Relaxed surfaces of PrPt (Pnma)

Miller indices refer to the conventional cell with roughly a = 7.4 Å, b = 4.6 Å, c = 5.7 Å. A slab's termination, or an adsorbate's site, needn't be the most stable one. Unless it was free, the lattice is the bulk crystal's, which may come from another functional.

A (110) slab (8 Pr and 8 Pt atoms), relaxed in RPBE:
16
Lattice="5.837 0 0 0 8.8509 0 0 0 23.1489" pbc="T T F"
Pt 3.864 8.414 8.095
Pr 0.765 0.471 8.471
Pr 4.978 5.806 8.887
Pt 1.941 6.677 9.424
Pt 5.029 2.884 9.821
Pr 2.124 3.747 10.38
Pr 3.734 0.161 10.926
Pt 0.914 1.086 11.419
Pt 3.832 6.02 11.73
Pr 0.815 6.946 12.223
Pr 5.043 3.36 12.769
Pt 2.111 4.223 13.328
Pt 4.86 0.43 13.725
Pr 2.059 1.301 14.262
Pr 3.683 6.636 14.678
Pt 0.946 7.543 15.054

A (110) slab with CO added as an adsorbate (1 C, 1 O, 8 Pr and 8 Pt atoms), relaxed in RPBE with the first 9 atoms held:
18
Lattice="5.837 0 0 0 8.8509 0 0 0 23.1489" pbc="T T F"
Pt 3.864 8.414 6.845
Pr 0.765 0.471 7.221
Pr 4.978 5.806 7.637
Pt 1.941 6.677 8.174
Pt 5.029 2.884 8.571
Pr 2.124 3.747 9.13
Pr 3.734 0.161 9.676
Pt 0.914 1.086 10.169
Pt 3.832 6.02 10.48
Pr 0.8 6.991 10.882
Pr 5.054 3.399 11.647
Pt 2.066 4.305 12.217
Pt 4.951 0.415 12.518
Pr 2.115 1.325 12.971
C 0.832 5.297 13.547
Pr 3.71 6.528 13.477
Pt 0.866 7.377 13.772
O 5.548 4.781 13.939

A (110) slab with CO added as an adsorbate (1 C, 1 O, 8 Pr and 8 Pt atoms), relaxed in RPBE with the first 9 atoms held:
18
Lattice="5.837 0 0 0 8.8509 0 0 0 23.1489" pbc="T T F"
Pt 3.864 8.414 6.845
Pr 0.765 0.471 7.221
Pr 4.978 5.806 7.637
Pt 1.941 6.677 8.174
Pt 5.029 2.884 8.571
Pr 2.124 3.747 9.13
Pr 3.734 0.161 9.676
Pt 0.914 1.086 10.169
Pt 3.832 6.02 10.48
Pr 0.833 6.977 11.046
Pr 5.079 3.396 11.607
Pt 2.209 4.088 12.065
Pt 4.857 0.434 12.426
Pr 2.003 1.168 13.074
Pr 3.753 6.672 13.483
Pt 0.638 5.531 13.698
C 1.105 7.494 13.686
O 1.794 7.995 14.67

A (110) slab (8 Pr and 8 Pt atoms), relaxed in RPBE with the first 9 atoms held:
16
Lattice="5.837 0 0 0 8.8509 0 0 0 23.1489" pbc="T T F"
Pt 3.864 8.414 6.845
Pr 0.765 0.471 7.221
Pr 4.978 5.806 7.637
Pt 1.941 6.677 8.174
Pt 5.029 2.884 8.571
Pr 2.124 3.747 9.13
Pr 3.734 0.161 9.676
Pt 0.914 1.086 10.169
Pt 3.832 6.02 10.48
Pr 0.797 6.974 10.965
Pr 5.083 3.429 11.608
Pt 2.228 4.13 12.115
Pt 4.845 0.453 12.462
Pr 2.03 1.353 12.949
Pr 3.763 6.605 13.441
Pt 0.623 5.737 13.583

A (210) slab (16 Pr and 16 Pt atoms), relaxed in r2SCAN:
32
Lattice="5.7537 0 0 0 11.835 0 0 0 25.1725" pbc="T T F"
Pr 3.814 2.368 7.958
Pt 4.857 5.228 7.991
Pr 4.816 8.285 7.958
Pt 3.774 11.145 7.991
Pr 2.045 5.816 8.609
Pr 0.832 11.733 8.609
Pt 0.996 2.928 8.735
Pt 1.88 8.845 8.735
Pt 4.88 1.637 10.622
Pt 3.75 7.554 10.622
Pr 4.973 4.696 10.829
Pr 3.657 10.614 10.829
Pr 2.11 2.284 11.446
Pr 0.767 8.201 11.446
Pt 2.044 5.369 11.575
Pt 0.833 11.286 11.575
Pt 3.71 3.988 13.598
Pt 4.92 9.906 13.598
Pr 4.986 1.156 13.727
Pr 3.644 7.074 13.727
Pr 0.78 4.661 14.343
Pr 2.096 10.578 14.343
Pt 2.004 1.803 14.551
Pt 0.873 7.72 14.551
Pt 3.873 0.512 16.437
Pt 4.757 6.429 16.437
Pr 3.709 3.541 16.563
Pr 4.922 9.459 16.563
Pr 0.937 1.072 17.215
Pt 0.897 4.129 17.181
Pr 1.939 6.989 17.215
Pt 1.98 10.047 17.181

A (001) slab (12 Pr and 12 Pt atoms), relaxed in r2SCAN:
24
Lattice="4.6015 0 0 0 7.4411 0 0 0 31.2232" pbc="T T F"
Pr 3.451 4.979 7.872
Pt 1.15 6.912 8.072
Pr 3.451 1.337 8.987
Pt 1.15 3.398 9.014
Pt 3.451 4.024 10.717
Pr 1.15 6.046 10.729
Pt 3.451 0.363 11.831
Pr 1.15 2.34 11.897
Pr 3.451 5.086 13.555
Pt 1.15 7.114 13.64
Pt 1.15 3.394 14.723
Pr 3.451 1.375 14.788
Pr 1.15 6.067 16.435
Pt 3.451 4.047 16.5
Pt 3.451 0.327 17.583
Pr 1.15 2.355 17.668
Pr 3.451 5.101 19.326
Pt 1.15 7.078 19.392
Pr 3.451 1.395 20.494
Pt 1.15 3.417 20.506
Pt 3.451 4.043 22.209
Pr 1.15 6.104 22.236
Pt 3.451 0.53 23.151
Pr 1.15 2.462 23.352

A (101) slab (12 Pr and 12 Pt atoms), relaxed in r2SCAN:
24
Lattice="4.6015 0 0 0 9.4061 0 0 0 28.815" pbc="T T F"
Pr 1.15 6.6 8.005
Pt 3.451 5.059 8.949
Pr 1.15 2.889 9.006
Pt 1.15 9.154 9.52
Pt 3.451 1.427 10.297
Pt 1.15 5.465 10.731
Pr 3.451 7.644 10.665
Pr 3.451 3.871 11.911
Pr 1.15 0.779 12.325
Pt 3.451 8.524 13.534
Pr 1.15 6.44 13.576
Pt 1.15 3.308 13.926
Pt 3.451 4.884 14.889
Pr 3.451 1.752 15.239
Pt 1.15 9.074 15.281
Pr 3.451 7.413 16.49
Pr 1.15 4.321 16.904
Pt 3.451 2.727 18.084
Pr 1.15 0.548 18.15
Pt 1.15 6.765 18.518
Pt 3.451 8.444 19.295
Pr 3.451 5.303 19.809
Pt 1.15 3.132 19.866
Pr 3.451 1.591 20.81

A (102) slab (16 Pr and 16 Pt atoms), relaxed in r2SCAN:
32
Lattice="4.6015 0 0 0 15.9557 0 0 0 25.0031" pbc="T T F"
Pt 1.15 13.998 8.142
Pr 1.15 4.708 8.236
Pt 1.15 10.1 8.237
Pr 1.15 0.994 8.44
Pr 3.451 12.167 8.48
Pr 3.451 8.17 8.731
Pt 3.451 3.022 8.922
Pt 3.451 15.26 9.337
Pt 1.15 6.871 10.194
Pt 1.15 3.059 10.776
Pr 1.15 10.136 11.027
Pr 1.15 14.035 10.996
Pr 3.451 5.103 11.161
Pr 3.451 1.224 11.543
Pt 3.451 12.129 11.512
Pt 3.451 8.186 11.675
Pt 1.15 0.114 13.328
Pr 1.15 7.075 13.46
Pt 1.15 12.126 13.491
Pr 1.15 3.196 13.842
Pr 3.451 10.22 14.007
Pr 3.451 14.119 13.976
Pt 3.451 5.24 14.227
Pt 3.451 1.428 14.809
Pt 1.15 8.995 15.666
Pt 1.15 5.277 16.081
Pr 1.15 0.13 16.272
Pr 1.15 12.088 16.523
Pr 3.451 7.305 16.563
Pr 3.451 3.591 16.767
Pt 3.451 14.155 16.766
Pt 3.451 10.257 16.861
